Relaxed surfaces of Ti6N5O4Mg4 (Cmmm)

Miller indices refer to the conventional cell with roughly a = 4.2 Å, b = 21.3 Å, c = 4.2 Å. A slab's termination, or an adsorbate's site, needn't be the most stable one. Unless it was free, the lattice is the bulk crystal's, which may come from another functional.

A (010) slab (4 Mg, 5 N, 4 O and 6 Ti atoms), relaxed in RPBE with the first 11 atoms held:
19
Lattice="4.2334 0 0 0 4.2302 0 0 0 23.4961" pbc="T T F"
Mg 0 0 6.138
O 2.117 0 6.093
O 0 2.115 6.093
Mg 2.117 2.115 6.15
O 0 0 8.3
Mg 2.117 0 8.296
Mg 0 2.115 8.296
O 2.117 2.115 8.292
N 2.117 0 10.498
N 0 2.115 10.497
Ti 0 0 10.566
Ti 2.117 2.115 10.674
Ti 2.117 0 12.696
Ti 0 2.115 12.696
N 2.117 2.115 12.712
Ti 2.117 2.115 14.695
Ti 0 0 14.818
N 2.117 0 14.941
N 0 2.115 14.941

A (010) slab with H added as an adsorbate (1 H, 16 Mg, 20 N, 16 O and 24 Ti atoms), relaxed in RPBE with the first 44 atoms held:
77
Lattice="-8.4668 0 0 -4.2334 -8.4604 0 0 0 23.4961" pbc="T T F"
Mg -10.583 -6.345 6.15
O -8.467 -6.345 6.093
Mg -6.35 -6.345 6.15
O -4.233 -6.345 6.093
Mg -8.467 -4.23 6.138
O -6.35 -4.23 6.093
Mg -4.233 -4.23 6.138
O -2.117 -4.23 6.093
O -8.467 -2.115 6.093
Mg -6.35 -2.115 6.15
O -4.233 -2.115 6.093
Mg -2.117 -2.115 6.15
O -6.35 0 6.093
Mg -4.233 0 6.138
O -2.117 0 6.093
Mg 0 0 6.138
O -10.583 -6.345 8.292
Mg -8.467 -6.345 8.296
O -6.35 -6.345 8.292
Mg -4.233 -6.345 8.296
O -8.467 -4.23 8.3
Mg -6.35 -4.23 8.296
O -4.233 -4.23 8.3
Mg -2.117 -4.23 8.296
Mg -8.467 -2.115 8.296
O -6.35 -2.115 8.292
Mg -4.233 -2.115 8.296
O -2.117 -2.115 8.292
Mg -6.35 0 8.296
O -4.233 0 8.3
Mg -2.117 0 8.296
O 0 0 8.3
N -8.467 -6.345 10.497
N -4.233 -6.345 10.497
N -6.35 -4.23 10.498
N -2.117 -4.23 10.498
N -8.467 -2.115 10.497
N -4.233 -2.115 10.497
N -6.35 0 10.498
N -2.117 0 10.498
Ti -8.467 -4.23 10.566
Ti -4.233 -4.23 10.566
Ti -4.233 0 10.566
Ti 0 0 10.566
Ti -10.583 -6.347 10.677
Ti -6.351 -6.347 10.677
Ti -6.349 -2.114 10.677
Ti -2.117 -2.114 10.677
N -10.589 -6.35 12.723
N -6.345 -6.35 12.723
Ti -8.467 -6.345 12.693
Ti -4.233 -6.33 12.691
Ti -6.35 -4.23 12.693
Ti -2.116 -4.23 12.693
Ti -8.467 -2.129 12.691
N -6.355 -2.11 12.722
Ti -4.233 -2.116 12.693
N -2.111 -2.11 12.722
Ti -6.335 0 12.692
Ti -2.131 0 12.692
Ti -10.584 -6.345 14.704
Ti -6.35 -6.345 14.704
Ti -6.351 -2.115 14.704
Ti -2.116 -2.115 14.704
Ti -8.467 -4.231 14.82
Ti -4.233 -4.229 14.82
Ti -4.234 0 14.811
N -8.467 -6.347 14.92
N -4.233 -6.341 14.904
N -6.35 -4.23 14.935
N -2.117 -4.23 14.935
N -8.467 -2.119 14.904
N -4.233 -2.113 14.92
N -6.348 0 14.911
N -2.118 0 14.911
Ti 0 0 15.095
H -8.465 -0.003 16.862

A (010) slab with H added as an adsorbate (1 H, 16 Mg, 20 N, 16 O and 24 Ti atoms), relaxed in RPBE with the first 44 atoms held:
77
Lattice="-8.4668 0 0 -4.2334 -8.4604 0 0 0 23.4961" pbc="T T F"
Mg -10.583 -6.345 6.15
O -8.467 -6.345 6.093
Mg -6.35 -6.345 6.15
O -4.233 -6.345 6.093
Mg -8.467 -4.23 6.138
O -6.35 -4.23 6.093
Mg -4.233 -4.23 6.138
O -2.117 -4.23 6.093
O -8.467 -2.115 6.093
Mg -6.35 -2.115 6.15
O -4.233 -2.115 6.093
Mg -2.117 -2.115 6.15
O -6.35 0 6.093
Mg -4.233 0 6.138
O -2.117 0 6.093
Mg 0 0 6.138
O -10.583 -6.345 8.292
Mg -8.467 -6.345 8.296
O -6.35 -6.345 8.292
Mg -4.233 -6.345 8.296
O -8.467 -4.23 8.3
Mg -6.35 -4.23 8.296
O -4.233 -4.23 8.3
Mg -2.117 -4.23 8.296
Mg -8.467 -2.115 8.296
O -6.35 -2.115 8.292
Mg -4.233 -2.115 8.296
O -2.117 -2.115 8.292
Mg -6.35 0 8.296
O -4.233 0 8.3
Mg -2.117 0 8.296
O 0 0 8.3
N -8.467 -6.345 10.497
N -4.233 -6.345 10.497
N -6.35 -4.23 10.498
N -2.117 -4.23 10.498
N -8.467 -2.115 10.497
N -4.233 -2.115 10.497
N -6.35 0 10.498
N -2.117 0 10.498
Ti -8.467 -4.23 10.566
Ti -4.233 -4.23 10.566
Ti -4.233 0 10.566
Ti 0 0 10.566
Ti -10.586 -6.345 10.676
Ti -6.348 -6.345 10.676
Ti -6.35 -2.115 10.68
Ti -2.117 -2.115 10.68
Ti -4.233 -6.345 12.598
Ti -10.668 -8.45 12.711
Ti -6.265 -8.45 12.711
N -10.588 -6.345 12.718
Ti -8.467 -6.345 12.692
N -6.345 -6.345 12.718
Ti -6.265 -4.241 12.711
Ti -2.202 -4.241 12.711
Ti -8.467 -2.171 12.703
N -6.35 -2.115 12.712
Ti -4.233 -2.059 12.703
N -2.117 -2.115 12.712
Ti -10.562 -6.345 14.721
Ti -6.372 -6.345 14.721
Ti -6.35 -2.115 14.701
Ti -2.117 -2.115 14.701
Ti -8.467 -4.216 14.793
Ti -4.233 -0.014 14.793
N -8.467 -6.345 14.937
N -6.341 -4.231 14.945
Ti -4.233 -4.18 14.871
N -2.126 -4.231 14.945
Ti -8.467 -0.05 14.871
N -6.359 0.001 14.945
N -2.108 0.001 14.945
N -8.467 -2.124 14.962
N -4.233 -2.106 14.962
N -4.233 -6.345 15.514
H -4.233 -6.345 16.552
